Relaxed surfaces of Sr3AlSb2P (Cmce)

Miller indices refer to the conventional cell with roughly a = 19.5 Å, b = 6.7 Å, c = 13.1 Å. A slab's termination, or an adsorbate's site, needn't be the most stable one. Unless it was free, the lattice is the bulk crystal's, which may come from another functional.

A (001) slab (4 Al, 4 P, 8 Sb and 12 Sr atoms), relaxed in r2SCAN+rVV10:
28
Lattice="6.7787 0 0 3.3893 9.9584 0 0 0 26.0252" pbc="T T F"
Sr 1.003 0 8.002
Sb 1.962 3.104 8.019
Sb 5.352 6.855 8.019
Sr 5.36 3.525 8.102
Sr 8.749 6.434 8.102
P 4.842 0 8.623
Al 3.4 1.483 9.758
Al 6.79 8.476 9.758
P 1.991 0 11.031
Sb 4.814 3.146 11.362
Sr 1.385 3.467 11.384
Sr 4.774 6.492 11.384
Sb 8.203 6.812 11.362
Sr 5.771 0 11.792
Sr 2.381 0 14.233
Sr 4.774 3.467 14.641
Sr 8.163 6.492 14.641
Sb 1.425 3.146 14.664
Sb 4.814 6.812 14.664
P 5.38 0 14.994
Al 6.79 1.483 16.267
Al 3.4 8.476 16.267
P 1.453 0 17.402
Sr 1.97 3.525 17.924
Sr 5.36 6.434 17.924
Sr 4.392 0 18.024
Sb 5.352 3.104 18.006
Sb 8.741 6.855 18.006

A (100) slab (8 Al, 8 P, 16 Sb and 24 Sr atoms), relaxed in r2SCAN+rVV10:
56
Lattice="6.7787 0 0 0 13.0945 0 0 0 32.3133" pbc="T T F"
Sr 4.803 1.725 7.841
Sr 1.414 4.822 7.841
Sr 5.365 8.272 7.841
Sr 1.976 11.369 7.841
Sb 1.452 1.566 8.015
Sb 4.841 4.981 8.015
Sb 1.938 8.113 8.015
Sb 5.327 11.528 8.015
Al 0 0 9.704
Al 3.389 6.547 9.704
P 5.404 1.297 11.18
Sr 2.395 2.018 11.174
Sr 5.785 4.529 11.174
P 2.015 5.25 11.18
P 4.764 7.844 11.18
Sr 0.994 8.565 11.174
Sr 4.383 11.076 11.174
P 1.374 11.798 11.18
Al 0 0 12.647
Al 3.389 6.547 12.647
Sb 1.436 1.612 14.295
Sb 4.826 4.935 14.295
Sb 1.953 8.16 14.295
Sb 5.342 11.482 14.295
Sr 4.782 1.671 14.65
Sr 1.392 4.877 14.65
Sr 5.386 8.218 14.65
Sr 1.997 11.424 14.65
Sr 1.392 1.671 17.663
Sr 4.782 4.877 17.663
Sr 1.997 8.218 17.663
Sr 5.386 11.424 17.663
Sb 4.826 1.612 18.019
Sb 1.436 4.935 18.019
Sb 5.342 8.16 18.019
Sb 1.953 11.482 18.019
Al 3.389 0 19.666
Al 0 6.547 19.666
P 2.015 1.297 21.134
Sr 5.785 2.018 21.139
Sr 2.395 4.529 21.139
P 5.404 5.25 21.134
P 1.374 7.844 21.134
Sr 4.383 8.565 21.139
Sr 0.994 11.076 21.139
P 4.764 11.798 21.134
Al 3.389 0 22.61
Al 0 6.547 22.61
Sb 4.841 1.566 24.298
Sb 1.452 4.981 24.298
Sb 5.327 8.113 24.298
Sb 1.938 11.528 24.298
Sr 1.414 1.725 24.473
Sr 4.803 4.822 24.473
Sr 1.976 8.272 24.473
Sr 5.365 11.369 24.473
